Relaxed structures: amorphous SiO2/HfO2 with an oxide layer of 75% Cs and 25% Ca

Each slab has the added oxide between SiO2 below and HfO2 above. Learned potentials melted, quenched and relaxed it. DFT then relaxed only its middle, for up to 12 steps.

A slab (Ca2Cs6Hf24O101Si24), relaxed in r2SCAN:
157
Lattice="10.5 0 0 0 10.5 0 0 0 30" pbc="T T F"
O 4.412 6.795 5.224
O 7.144 5.593 5.325
O 6.762 8.245 5.363
O 9.366 8.758 5.372
O 7.743 0.365 5.557
O 1.712 7.989 5.554
Si 6.051 6.814 5.739
O 9.973 4.476 5.806
O 1.966 5.513 5.76
Si 2.872 6.86 5.944
Si 7.913 9.271 5.952
O 7.751 3.126 6.102
Si 8.308 4.665 6.128
O 5.55 1.588 6.233
Si 0.274 8.526 6.192
Si 7.18 1.645 6.433
Si 0.908 4.649 6.665
O 0.64 10.018 6.683
O 3.124 0.401 6.784
O 1.903 3.441 7.188
Si 4.538 0.977 7.351
O 5.881 6.712 7.35
O 10.245 7.582 7.391
O 8.402 5.485 7.526
O 3.268 7.054 7.522
O 7.734 9.245 7.601
Si 1.796 0.036 7.654
O 4.245 4.676 7.726
O 7.498 1.3 8.011
O 0.429 5.288 8.098
Si 4.544 6.226 8.108
Si 3.195 3.532 8.2
Si 9.655 6.299 8.176
O 5.365 10.351 8.201
O 4.045 2.17 8.309
O 1.057 1.199 8.548
Si 6.973 10.341 8.559
O 2.264 9.379 8.699
O 9.045 6.786 9.565
O 2.807 3.889 9.721
O 4.914 6.454 9.658
O 7.159 10.314 10.124
Si 0.821 1.175 10.153
Si 2.354 9.351 10.336
O 0.473 2.676 10.599
O 10.093 0.254 10.738
O 2.12 0.41 10.786
Cs 7.818 2.958 10.807
O 1.264 8.319 10.929
O 3.826 8.968 10.877
Si 5.473 6.04 11.125
Si 8.525 6.865 11.093
Si 2.853 4.513 11.219
O 1.96 5.865 11.155
O 7.147 5.858 11.151
O 4.489 4.785 11.546
O 7.932 8.297 11.537
Si 7.308 9.77 11.649
O 9.908 6.683 11.904
Si 1.017 6.998 11.878
Si 0.526 3.099 12.229
O 5.232 7.21 12.186
O 2.153 3.524 12.31
Si 4.596 8.696 12.27
O 8.23 0.339 12.442
Si 9.901 0.286 12.394
O 5.859 9.731 12.369
O 9.911 4.083 12.65
O 0.204 1.608 12.919
O 1.613 7.176 13.345
O 10.342 9.572 13.307
O 3.719 8.746 13.599
Si 2.609 7.811 14.469
Cs 6.702 8.098 15.127
Hf 10.434 9.527 15.334
O 3.301 6.722 15.399
O 1.905 8.869 15.447
O 9.603 7.884 15.555
O 8.935 0.213 15.996
Cs 9.483 3.094 16.076
Cs 4.175 0.167 16.625
O 1.341 0.581 16.966
Cs 2.423 3.457 17.05
Cs 5.953 4.372 17.1
O 5.096 7.289 17.393
Hf 2.96 7.168 17.504
O 1.19 6.318 17.675
Ca 9.68 7.252 17.691
O 6.701 1.42 17.824
O 7.596 8.585 17.798
Hf 8.169 0.074 17.887
O 9.58 1.478 18.43
O 3.512 5.688 18.688
O 9.955 9.352 18.665
Hf 0.957 0.321 18.833
O 9.061 5.416 18.791
O 2.68 8.71 18.756
O 4.277 2.235 18.924
Hf 6.189 7.742 18.975
O 5.326 9.512 19.12
O 1.126 2.27 19.601
O 6.218 5.601 19.566
Hf 6.158 1.727 19.767
Ca 0.87 5.535 19.9
O 7.758 0.293 20.006
O 7.643 3.15 20.059
O 2.458 0.313 20.301
Hf 9.506 2.158 20.321
Hf 8.096 5.263 20.404
O 7.781 7.472 20.364
Hf 3.831 9.363 20.374
Hf 3.082 2.307 20.542
Hf 4.299 5.373 20.454
Hf 9.113 8.984 20.526
O 2.576 4.244 20.617
O 4.707 7.438 20.807
O 10.232 0.312 20.947
O 10.406 7.502 20.912
O 4.938 0.6 21.017
O 5.08 3.586 20.981
O 9.97 4.04 20.951
O 3.72 2.146 22.592
O 8.974 2.145 22.568
O 3.719 5.645 22.59
O 8.972 5.643 22.567
O 3.719 9.145 22.591
O 8.972 9.144 22.568
O 1.002 2.138 22.777
O 6.247 2.147 22.775
O 1 5.64 22.774
O 6.246 5.645 22.776
O 1.001 9.14 22.777
O 6.244 9.146 22.778
Hf 5.131 0.396 23.073
Hf 10.387 0.389 23.055
Hf 5.131 3.895 23.073
Hf 10.387 3.889 23.053
Hf 5.131 7.394 23.073
Hf 10.386 7.39 23.053
Hf 2.467 2.139 24.175
Hf 7.724 2.144 24.155
Hf 2.466 5.639 24.172
Hf 7.724 5.643 24.155
Hf 2.467 9.139 24.174
Hf 7.723 9.144 24.155
O 3.762 0.393 24.547
O 9.014 0.394 24.523
O 3.762 3.893 24.549
O 9.017 3.891 24.523
O 3.762 7.391 24.548
O 9.016 7.394 24.522
O 1.318 0.389 24.596
O 6.576 0.397 24.59
O 1.319 3.889 24.59
O 6.577 3.896 24.591
O 1.319 7.389 24.591
O 6.577 7.394 24.59

A slab (Ca2Cs6Hf24O101Si24), relaxed in r2SCAN:
157
Lattice="10.5 0 0 0 10.5 0 0 0 30" pbc="T T F"
O 4.008 6.889 5.253
O 0.987 2.714 5.391
O 1.86 5.415 5.379
O 1.375 8.033 5.437
O 0.278 0.039 5.583
O 5.607 4.732 5.623
O 6.736 7.254 5.638
Si 2.464 6.873 5.85
O 9.162 8.438 5.791
Si 5.41 6.345 5.947
O 5.872 1.86 5.974
Si 0.933 4.253 6.013
O 9.908 4.815 6.118
Si 0.179 8.973 6.09
Si 1.073 1.298 6.243
O 6.916 9.828 6.237
Si 6.163 3.413 6.441
Si 7.649 8.38 6.429
O 2.594 0.757 6.464
O 7.766 3.491 6.459
Si 6.219 0.589 6.971
Si 8.824 4.387 7.259
O 1.383 4.031 7.542
O 5.21 6.527 7.546
O 2.664 7.051 7.47
O 4.829 0.07 7.667
O 0.377 8.959 7.688
O 0.527 1.597 7.772
Si 3.307 0.58 7.919
O 5.564 3.476 7.941
O 8.032 5.595 7.939
O 7.77 8.082 8.039
O 7.292 1.156 8.083
Si 3.836 6.4 8.397
O 3.392 2.081 8.541
Si 0.557 3.048 8.521
O 9.531 3.603 8.499
O 3.46 4.846 8.519
Si 4.21 3.451 8.805
O 2.446 10.055 8.881
Si 7.838 6.779 9.006
Si 1.099 9.222 9.096
Si 7.583 1.025 9.706
O 9.236 6.722 9.808
O 4.072 7.071 9.836
O 1.196 7.787 9.886
O 1.151 3.291 10.005
O 0.188 10.173 10.018
O 6.643 6.596 10.093
O 8.795 1.993 10.266
O 4.537 3.507 10.345
O 8.099 10.041 10.261
O 6.278 1.496 10.556
Si 10.493 7.081 10.719
Si 5.264 6.919 10.953
Si 9.52 9.858 11.074
Si 1.022 4.073 11.431
O 0.543 5.665 11.365
O 9.851 8.33 11.66
Si 4.218 4.06 11.793
O 5.485 8.239 11.813
Si 9.144 2.057 11.866
O 4.827 5.588 11.89
O 2.561 4.037 12.08
O 9.622 0.515 12.23
Si 6.188 1.748 12.189
O 10.323 3.182 12.186
O 7.706 2.333 12.611
O 5.096 2.947 12.655
O 5.858 0.33 12.832
Si 5 9.358 13.035
O 3.456 9.648 12.97
Cs 8.153 6.993 14.071
Cs 1.148 8.884 14.245
O 5.641 8.683 14.354
Cs 2.844 1.548 14.911
O 0.416 6.093 15.285
Cs 3.858 6.204 15.463
O 0.039 0.503 15.97
O 7.567 10.306 16.017
Cs 9.808 3.295 16.073
Hf 6.064 9.136 16.335
O 6.642 7.156 16.441
O 4.394 10.082 16.636
O 3.332 3.742 16.809
O 9.339 8.167 16.942
Cs 5.982 2.393 16.968
Hf 0.199 6.67 17.049
Hf 9.278 10.236 17.135
O 1.892 7.787 17.531
O 9.187 5.604 17.831
Hf 7.649 6.92 18.158
Ca 2.801 10.011 18.193
O 8.333 1.189 18.304
O 6.675 8.827 18.413
O 6.613 5.239 18.511
O 1.312 5.302 18.476
Hf 2.782 3.821 18.596
O 0.314 10.037 18.722
O 2.273 1.778 18.764
Hf 2.542 6.957 19.208
O 3.844 5.484 19.369
O 3.918 8.293 19.447
O 4.539 0.198 19.747
O 4.501 3.161 19.689
O 9.066 7.569 19.719
O 9.638 2.933 19.96
Hf 0.587 1.566 20.085
Ca 9.999 5.192 20.081
Hf 5.677 8.972 20.132
Hf 8.025 1.645 20.175
Hf 5.68 4.984 20.155
Hf 10.275 8.929 20.319
Hf 3.645 1.629 20.588
O 6.396 6.974 20.602
O 1.244 7.313 20.639
O 9.51 0.3 20.727
O 1.835 3.183 20.737
O 6.954 3.43 20.742
O 6.884 0.036 20.794
O 1.918 0.179 20.829
O 0.248 1.77 22.37
O 5.498 1.766 22.381
O 0.252 5.272 22.367
O 5.498 5.266 22.381
O 0.248 8.78 22.367
O 5.494 8.773 22.382
O 2.78 1.771 22.573
O 8.026 1.768 22.575
O 2.78 5.268 22.569
O 8.026 5.271 22.567
O 2.777 8.772 22.574
O 8.024 8.771 22.569
Hf 1.663 0.022 22.855
Hf 6.909 0.019 22.864
Hf 1.665 3.518 22.852
Hf 6.913 3.519 22.861
Hf 1.667 7.02 22.851
Hf 6.911 7.02 22.862
Hf 4.249 1.767 23.967
Hf 9.503 1.768 23.958
Hf 4.249 5.265 23.965
Hf 9.502 5.271 23.952
Hf 4.248 8.769 23.968
Hf 9.501 8.771 23.953
O 0.297 0.022 24.33
O 5.545 0.018 24.343
O 0.296 3.521 24.323
O 5.546 3.515 24.337
O 0.299 7.023 24.32
O 5.547 7.018 24.338
O 3.102 0.02 24.388
O 8.356 0.018 24.387
O 3.101 3.52 24.388
O 8.357 3.523 24.383
O 3.104 7.017 24.383
O 8.358 7.021 24.381

A slab (Ca2Cs6Hf24O101Si24), relaxed in r2SCAN:
157
Lattice="10.5 0 0 0 10.5 0 0 0 30" pbc="T T F"
O 7.545 0.778 5.191
O 10.329 0.141 5.307
O 1.851 8.677 5.419
O 4.796 1.503 5.535
O 2.401 5.958 5.636
O 2.276 0.732 5.685
O 6.737 3.185 5.703
Si 8.825 0.057 5.919
Si 6.364 1.635 5.948
O 4.416 7.71 5.92
O 8.548 8.969 5.914
Si 1.202 10.078 6.012
O 6.147 5.694 6.114
Si 2.773 7.508 6.072
O 2.776 3.269 6.195
Si 3.366 1.736 6.301
Si 2.027 4.667 6.604
O 0.393 4.509 6.651
Si 6.69 4.343 6.815
O 9.346 6.672 6.855
Si 5.548 6.995 6.876
Si 8.456 7.984 7.18
O 8.212 4.478 7.358
O 6.854 7.806 7.388
O 8.913 0.657 7.451
O 6.475 1.238 7.53
Si 9.656 5.201 7.466
O 0.888 9.844 7.603
O 2.497 7.604 7.671
O 3.584 1.217 7.817
O 5.593 3.934 7.957
O 2.55 5.073 8.092
O 4.798 6.534 8.236
Si 7.773 1.135 8.513
O 9.142 8.653 8.484
Si 3.217 6.475 8.582
Si 0.05 9.358 8.905
O 10.115 5.268 9.014
O 8.279 2.46 9.306
Si 3.791 1.191 9.432
O 0.663 7.875 9.415
Si 5.398 3.674 9.543
O 7.473 0.066 9.7
O 5.086 2.105 9.776
Si 10.304 6.628 9.948
O 2.468 1.894 10.053
O 2.813 6.574 10.135
O 0.101 10.374 10.09
O 4.178 4.447 10.214
O 4.083 10.253 10.171
O 6.673 4.181 10.357
Si 7.942 3.212 10.789
Si 3.07 5.249 11.04
O 1.753 4.279 11.073
Si 1.677 2.657 11.243
Si 7.413 0.387 11.304
O 0.169 2.068 11.301
O 9.587 6.798 11.279
Si 10.397 0.483 11.58
O 7.2 1.953 11.606
O 8.89 4.043 11.67
Si 4.544 9.757 11.692
O 6.17 10.027 11.894
O 8.877 0.046 11.989
O 4.333 8.201 12.045
O 3.573 5.705 12.477
Cs 7.05 6.611 12.491
O 1.02 0.049 12.655
O 2.367 2.32 12.674
O 3.749 0.162 12.767
Si 3.488 7.255 13.196
Si 2.346 0.793 13.346
O 2.024 7.709 13.429
Cs 0.218 5.23 13.513
Cs 5.33 3.322 13.802
O 4.487 7.035 14.457
O 2.321 0.85 14.906
Cs 0.763 8.96 15.771
Cs 5.797 10.353 15.946
O 6.555 4.806 16.145
O 9.622 6.44 16.111
O 2.373 5.86 16.319
O 4.52 2.602 16.496
O 0.386 3.349 16.486
Hf 4.316 6.735 16.464
O 6.33 7.498 16.564
O 7.528 2.373 16.67
Ca 2.316 2.066 16.766
Hf 0.571 5.249 16.941
Hf 7.768 6.186 16.878
O 3.615 8.42 17.177
Hf 5.913 3.417 17.474
Hf 9.23 2.439 17.665
O 0.493 1.081 17.907
O 9.015 4.496 17.938
O 4.862 5.437 18.008
O 8.33 0.741 18.606
O 4.318 0.321 18.69
O 1.08 5.274 18.832
O 7.867 6.502 18.828
Hf 3.288 9.068 19.026
O 1.319 9.11 19.123
O 7.302 3.126 19.296
O 4.626 3.281 19.397
Cs 6.681 8.671 19.714
Hf 0.845 0.564 19.762
O 9.847 2.706 19.845
O 3.678 7.329 19.834
O 2.112 2.289 19.893
Hf 8.157 4.886 19.872
Hf 4.441 5.312 19.94
Hf 4.259 1.502 20.249
Hf 8.051 1.481 20.319
Hf 0.983 3.896 20.299
Ca 1.168 7.119 20.403
O 2.78 0.026 20.735
O 6.27 5.368 20.734
O 9.687 0.212 20.824
O 6.158 0.83 20.779
O 2.609 5.102 20.846
O 9.889 5.32 20.819
O 0.974 3.841 22.435
O 4.475 3.84 22.432
O 7.978 3.842 22.43
O 0.967 9.092 22.427
O 4.476 9.091 22.427
O 7.986 9.092 22.427
O 0.974 1.119 22.622
O 4.475 1.116 22.623
O 7.977 1.119 22.619
O 0.973 6.367 22.623
O 4.474 6.365 22.624
O 7.975 6.368 22.619
Hf 2.722 0.005 22.91
Hf 6.228 0.003 22.909
Hf 9.725 0 22.912
Hf 9.723 5.25 22.915
Hf 2.722 5.251 22.917
Hf 6.225 5.252 22.914
Hf 0.974 2.585 24.017
Hf 4.476 2.587 24.014
Hf 7.977 2.586 24.012
Hf 0.972 7.839 24.011
Hf 4.475 7.838 24.011
Hf 7.977 7.838 24.01
O 2.724 1.439 24.438
O 6.226 1.438 24.437
O 9.725 1.435 24.44
O 2.725 3.881 24.39
O 6.227 3.88 24.385
O 9.721 3.878 24.388
O 2.723 6.692 24.439
O 6.225 6.69 24.438
O 9.722 6.686 24.439
O 2.721 9.131 24.379
O 6.227 9.131 24.379
O 9.726 9.13 24.39

A slab (Ca2Cs6Hf24O101Si24), relaxed in r2SCAN:
157
Lattice="10.5 0 0 0 10.5 0 0 0 30" pbc="T T F"
O 6.318 6.711 5.244
O 3.939 5.173 5.267
O 8.316 8.392 5.423
O 1.421 1.264 5.498
O 9.181 1.003 5.564
O 1.202 4.577 5.563
O 3.978 0.631 5.699
O 5.67 9.144 5.731
O 0.269 9.429 5.699
O 8.992 4.563 5.761
O 10.44 6.802 5.77
O 6.534 1.057 5.923
Si 5.37 5.598 5.936
Si 6.825 8.054 6.006
Si 0.126 0.5 6.082
O 6.305 4.277 6.092
Si 9.786 8.22 6.129
Si 2.709 4.539 6.155
Si 10.389 5.257 6.243
Si 5.329 0.082 6.373
Si 2.78 1.459 6.367
O 3.137 3.019 6.452
Si 7.97 1.132 6.646
Si 7.769 4.099 6.751
O 8.038 2.604 7.281
O 4.993 6.322 7.337
O 2.613 5.385 7.539
O 7.034 8.044 7.635
O 0.086 0.824 7.694
O 9.595 8.329 7.745
O 8.042 10.459 7.758
O 2.591 0.856 7.868
O 10.423 5.112 7.878
O 5.168 0.045 7.996
O 7.86 4.992 8.1
O 3.067 7.625 8.337
Si 8.206 8.943 8.323
Si 3.793 6.082 8.38
Si 1.27 0.757 8.795
Si 9.235 4.966 8.97
Si 4.888 0.096 9.611
O 9.437 3.522 9.688
O 1.163 9.888 9.685
O 1.407 1.937 9.874
Si 3.416 7.849 9.877
O 8.23 9.273 9.891
O 4.227 6.332 9.952
O 3.943 1.323 10.066
O 9.145 6.101 10.092
O 4.353 9.14 10.138
Cs 5.9 3.681 10.19
O 6.277 0.378 10.381
Si 2.761 2.292 10.741
O 3.057 3.835 10.76
Si 7.767 0.017 10.885
O 2.172 7.796 10.888
O 8.445 1.51 11.011
Si 1.227 9.12 11.139
Si 9.252 2.977 11.228
Si 9.116 5.79 11.728
O 10.268 8.747 11.673
O 8.31 4.289 11.831
O 10.454 2.787 12.198
O 2.667 1.885 12.332
O 8.229 7.069 12.308
O 7.923 9.745 12.308
O 2.047 9.916 12.256
O 0.01 5.75 12.424
Ca 1.616 4.307 12.697
Si 9.004 8.507 12.703
O 4.6 0.174 13.006
Si 3.054 0.443 13.046
Cs 5.27 8.046 13.059
O 9.323 8.604 14.23
Cs 9.63 1.097 14.387
O 2.502 0.346 14.578
O 2.327 5.478 14.563
Cs 5.212 2.694 14.754
O 2.082 2.754 15.242
Cs 8.254 6.307 15.592
Cs 1.386 8.284 15.761
Si 2.282 1.269 15.933
Hf 1.99 4.501 16.123
O 0.937 0.773 16.585
O 0.037 4.791 16.681
O 3.68 1.271 16.803
O 3.797 4.356 16.978
Ca 10.15 0.862 18.42
O 5.675 2.801 18.536
O 6.029 6.358 18.511
O 8.793 6.442 18.518
O 8.712 9.536 18.466
O 5.983 9.789 18.518
Hf 4.645 0.891 18.582
O 0.647 2.989 18.569
O 0.84 6.457 18.63
O 3.524 6.507 18.601
O 0.843 9.453 18.636
O 3.504 9.653 18.573
Hf 4.677 4.745 18.691
Hf 10.138 4.782 18.661
Hf 4.686 8.087 19.075
Hf 9.91 8.068 19.125
O 8.35 4.255 19.614
O 3.145 1.323 19.803
O 8.281 1.257 19.773
O 3.15 4.387 19.958
Hf 7.359 6.267 20.04
Hf 7.402 9.878 19.991
Hf 7.034 2.75 20.121
Hf 2.145 6.352 20.148
Hf 2.08 9.828 20.087
Hf 1.796 2.798 20.161
O 5.84 0.998 20.534
O 8.46 8.042 20.515
O 3.265 8.092 20.524
O 0.749 1.011 20.585
O 5.947 4.636 20.551
O 0.654 4.666 20.568
O 5.994 8.021 20.571
O 0.747 8.019 20.678
O 1.86 2.801 22.238
O 7.111 2.802 22.24
O 1.861 6.31 22.236
O 7.111 6.307 22.24
O 1.862 9.808 22.237
O 7.111 9.808 22.24
O 4.583 2.811 22.434
O 9.833 2.812 22.434
O 4.584 6.31 22.435
O 9.832 6.311 22.432
O 4.583 9.81 22.433
O 9.835 9.809 22.433
Hf 0.449 1.061 22.721
Hf 5.699 1.06 22.723
Hf 0.446 4.562 22.723
Hf 5.698 4.561 22.726
Hf 0.449 8.06 22.721
Hf 5.698 8.062 22.723
Hf 3.113 2.808 23.822
Hf 8.363 2.808 23.824
Hf 3.112 6.309 23.822
Hf 8.363 6.31 23.824
Hf 3.113 9.809 23.822
Hf 8.365 9.809 23.823
O 1.819 1.06 24.194
O 4.26 1.06 24.247
O 7.07 1.061 24.196
O 9.511 1.059 24.246
O 1.82 4.562 24.192
O 7.07 4.559 24.198
O 9.511 4.561 24.25
O 1.819 8.062 24.194
O 4.26 8.059 24.248
O 7.07 8.063 24.196
O 9.512 8.058 24.248
O 4.26 4.559 24.25

A slab (Ca2Cs6Hf24O101Si24), relaxed in r2SCAN:
157
Lattice="10.5 0 0 0 10.5 0 0 0 30" pbc="T T F"
O 1.486 5.811 5.136
O 1.448 0.438 5.429
O 2.027 2.975 5.391
O 0.643 8.482 5.492
O 9.312 0.175 5.81
O 3.98 1.221 5.807
Si 1.259 4.335 5.849
O 10.128 4.132 5.888
O 6.756 0.891 5.972
Si 1.515 7.2 6.045
Si 2.407 1.551 6.125
O 5.111 9.277 6.053
Si 0.287 9.986 6.051
O 3.102 7.544 6.258
Si 5.26 0.381 6.378
Si 8.188 0.898 6.784
Si 4.492 8.036 6.936
O 8.543 2.497 7.111
Si 9.067 4.085 7.144
O 7.865 5.227 7.065
O 5.612 6.841 7.132
O 1.867 4.511 7.352
O 0.76 6.857 7.451
O 0.387 9.993 7.675
O 2.063 1.444 7.755
Si 6.961 6.324 7.931
O 5.217 0.581 7.978
O 8.077 10.421 8.13
Si 0.943 5.465 8.272
O 10.018 4.666 8.395
O 7.754 7.709 8.363
O 4.125 8.691 8.393
Si 0.948 0.635 8.676
Si 7.768 9.158 9.101
Si 4.861 9.972 9.086
O 6.529 5.433 9.209
O 10.16 1.521 9.338
O 1.724 5.638 9.683
O 6.263 9.358 9.702
O 8.204 3.333 9.834
O 3.694 3.642 9.829
O 1.619 10.444 9.947
O 4.157 0.331 10.213
O 8.903 9.021 10.245
Si 7.321 4.592 10.348
Si 9.042 2.046 10.441
Si 2.509 4.55 10.564
O 7.851 1.043 10.954
O 8.21 5.676 11.115
Si 4.556 3.692 11.238
O 1.454 3.566 11.264
O 6.114 4.051 11.304
O 2.459 8.297 11.434
Si 1.809 9.709 11.408
Si 4.231 0.722 11.765
O 9.757 2.479 11.841
O 3.604 4.972 11.767
Si 9.36 9.006 11.8
O 4.362 2.319 12.056
O 0.255 9.805 12.054
O 5.625 0.065 12.312
Cs 5.414 7.523 12.338
O 2.8 0.231 12.356
Si 7.235 0.565 12.438
Si 0.332 3.527 12.434
O 9.599 7.507 12.357
Si 8.935 6.009 12.542
O 10.227 5.01 12.617
O 8.131 9.659 12.678
O 7.323 1.545 13.645
O 7.938 5.968 13.748
O 0.914 3.017 13.855
Cs 2.067 6.941 13.917
Cs 6.1 4.087 14.783
Cs 9.716 0.794 14.982
O 3.026 4.17 15.126
Si 1.533 3.753 15.241
Cs 4.477 0.712 15.343
O 4.305 8.166 15.361
O 0.39 4.968 15.549
Cs 8.809 7.8 15.653
O 1.088 2.735 16.521
O 8.418 2.807 16.587
Hf 9.874 3.949 16.937
O 6.463 6.461 16.96
Hf 5.051 7.895 17.033
O 6.193 9.471 17.276
O 3.439 8.096 18.445
O 8.675 4.686 18.481
O 0.5 0.753 18.6
O 3.069 0.781 18.64
Ca 7.236 2.742 18.635
O 3.156 4.019 18.641
O 0.553 4.179 18.597
O 0.69 7.994 18.585
O 8.476 7.904 18.67
O 8.176 0.664 18.796
Ca 1.926 6.051 18.765
Hf 7.264 6.131 18.787
Hf 1.751 2.499 18.879
Hf 7.166 9.472 19.067
Hf 1.664 9.641 19.064
O 5.98 4.751 19.303
O 5.978 7.565 19.383
O 5.417 2.327 19.847
Hf 9.605 0.873 20.229
Hf 4.355 4.123 20.181
Hf 9.82 7.799 20.24
O 5.521 9.824 20.214
Hf 4.259 0.86 20.278
Hf 9.773 4.372 20.296
Hf 4.314 7.963 20.297
O 0.39 2.544 20.408
O 0.385 6.074 20.45
O 3.469 6.095 20.587
O 0.343 9.616 20.555
O 2.979 2.513 20.732
O 8.398 2.662 20.669
O 8.316 6.09 20.697
O 2.979 9.529 20.709
O 8.345 9.51 20.781
O 4.244 0.823 22.386
O 9.491 0.833 22.374
O 4.248 4.326 22.383
O 9.493 4.33 22.377
O 4.248 7.818 22.389
O 9.495 7.827 22.378
O 1.717 0.819 22.57
O 6.963 0.833 22.578
O 1.718 4.318 22.572
O 6.966 4.335 22.582
O 1.722 7.817 22.577
O 6.966 7.83 22.581
Hf 2.834 2.57 22.863
Hf 8.079 2.583 22.862
Hf 2.836 6.066 22.867
Hf 8.081 6.082 22.866
Hf 2.834 9.569 22.868
Hf 8.079 9.582 22.861
Hf 0.244 0.821 23.958
Hf 5.495 0.828 23.971
Hf 0.245 4.319 23.961
Hf 5.495 4.328 23.973
Hf 0.246 7.819 23.962
Hf 5.497 7.826 23.976
O 4.201 2.578 24.34
O 9.451 2.578 24.334
O 4.198 6.07 24.348
O 9.449 6.077 24.34
O 4.198 9.575 24.347
O 9.448 9.582 24.332
O 1.393 2.567 24.384
O 6.644 2.58 24.393
O 1.39 6.066 24.385
O 6.643 6.082 24.399
O 1.389 9.568 24.385
O 6.641 9.58 24.39

A slab (Ca2Cs6Hf24O101Si24), relaxed in r2SCAN:
157
Lattice="10.5 0 0 0 10.5 0 0 0 30" pbc="T T F"
O 3.78 10.468 5.175
O 1.109 0.936 5.254
O 6.567 9.819 5.434
O 9.047 0.356 5.464
O 8.426 7.992 5.592
Si 2.573 0.771 5.934
Si 8.095 9.594 5.966
Si 10.237 1.318 6.089
O 10.096 2.97 6.099
O 6.473 6.124 6.091
Si 5.128 10.182 6.099
O 3.135 2.263 6.273
O 8.878 5.301 6.338
Si 7.968 6.648 6.448
O 5.051 3.951 6.618
O 5.435 1.147 6.781
O 4.681 8.892 6.984
Si 4.541 2.48 7.069
Si 9.962 4.317 7.061
Si 5.628 5.337 7.241
O 0.673 5.413 7.34
O 2.347 10.496 7.37
O 10.433 0.871 7.643
O 8.275 9.634 7.579
O 4.578 6.407 7.849
O 2.32 7.533 7.759
O 7.896 7.128 8.017
Si 3.906 7.888 7.998
Si 0.96 6.769 8.234
O 10.276 7.886 8.222
O 6.603 4.826 8.44
Si 1.273 0.52 8.474
O 9.624 3.639 8.508
Si 8.754 8.41 8.53
O 4.354 2.448 8.676
O 1.79 1.978 9.052
O 2.87 4.378 9.329
Si 3.074 2.791 9.541
O 4.123 8.287 9.56
O 6.075 0.109 9.744
O 7.634 2.404 9.676
O 1.088 6.258 9.79
O 1.158 10.163 9.825
Si 8.798 3.499 9.894
Si 6.522 5.122 10.019
O 8.629 8.733 10.084
O 5.992 6.585 10.4
Si 7 1.125 10.477
O 8.068 4.872 10.451
Si 2.194 5.301 10.468
O 5.521 4.137 10.811
Si 4.609 7.306 10.824
O 3.595 2.329 11.029
O 3.348 6.247 11.117
Ca 4.382 10.227 11.123
O 9.722 3.145 11.167
O 8.273 0.552 11.303
O 1.595 4.176 11.464
Si 1.106 10.363 11.496
Si 8.683 9.481 11.567
O 6.033 1.749 11.745
Si 4.944 2.961 11.734
O 1.029 1.476 11.885
Si 0.59 3.02 12.019
O 10.276 9.597 11.976
O 4.713 8.244 12.072
O 2.393 9.725 12.162
O 7.87 8.802 12.7
O 4.648 3.394 13.215
Cs 8.661 6.293 13.192
Ca 2.875 7.455 13.231
O 0.341 3.451 13.572
O 1.2 6.041 13.615
Cs 7.861 2.275 13.988
O 4.249 5.949 14.067
Si 1.196 4.666 14.42
Si 4.248 4.417 14.506
O 2.64 3.99 14.793
O 5.267 3.973 15.641
O 0.324 4.88 15.796
Cs 5.363 7.031 16.524
Cs 5.136 1.288 16.647
Cs 0.597 0.815 16.775
Hf 0.755 6.108 17.341
O 2.273 7.307 17.315
Cs 8.041 4.023 17.721
O 9.765 6.455 18.585
O 1.402 4.974 18.698
O 6.869 1.751 18.773
O 6.868 6.324 18.801
O 9.661 1.864 18.919
O 1.837 2.231 19.038
O 7.058 9.29 18.985
O 4.322 9.422 18.984
O 1.829 9.519 18.999
O 4.28 2.306 19.132
O 4.045 5.795 19.098
O 9.567 9.321 19.058
Hf 3.087 7.753 19.223
Hf 8.249 0.486 19.489
Hf 3.052 3.955 19.543
Hf 8.201 7.652 19.47
Hf 2.999 0.597 19.629
O 6.75 4.092 20.401
O 1.549 7.4 20.405
Hf 0.323 2.296 20.518
Hf 5.844 2.338 20.501
Hf 5.723 5.807 20.47
Hf 0.441 9.28 20.539
Hf 0.311 5.638 20.569
Hf 5.702 9.312 20.598
O 9.626 4.061 20.914
O 4.304 7.652 20.935
O 6.888 0.527 20.987
O 1.562 0.556 20.973
O 1.651 4.048 20.95
O 9.593 7.468 21.02
O 6.861 7.583 20.979
O 4.355 0.504 21.068
O 9.585 0.515 21.07
O 4.346 4.055 21.063
O 0.239 2.289 22.682
O 5.492 2.289 22.688
O 0.242 5.785 22.68
O 5.491 5.791 22.688
O 0.241 9.286 22.682
O 5.494 9.286 22.686
O 2.966 2.292 22.884
O 8.212 2.29 22.875
O 2.965 5.793 22.882
O 8.214 5.793 22.875
O 2.964 9.294 22.884
O 8.216 9.29 22.876
Hf 4.08 0.542 23.175
Hf 9.329 0.542 23.164
Hf 4.08 4.044 23.173
Hf 9.329 4.041 23.162
Hf 4.078 7.544 23.174
Hf 9.33 7.541 23.163
Hf 1.493 2.291 24.268
Hf 6.746 2.289 24.27
Hf 1.492 5.789 24.268
Hf 6.748 5.791 24.269
Hf 1.491 9.29 24.27
Hf 6.748 9.288 24.27
O 0.2 0.541 24.637
O 5.454 0.54 24.645
O 0.199 4.042 24.636
O 5.453 4.043 24.645
O 0.199 7.541 24.637
O 5.452 7.546 24.644
O 2.64 0.542 24.699
O 7.895 0.54 24.691
O 2.641 4.041 24.696
O 7.893 4.041 24.688
O 2.638 7.541 24.697
O 7.896 7.539 24.693
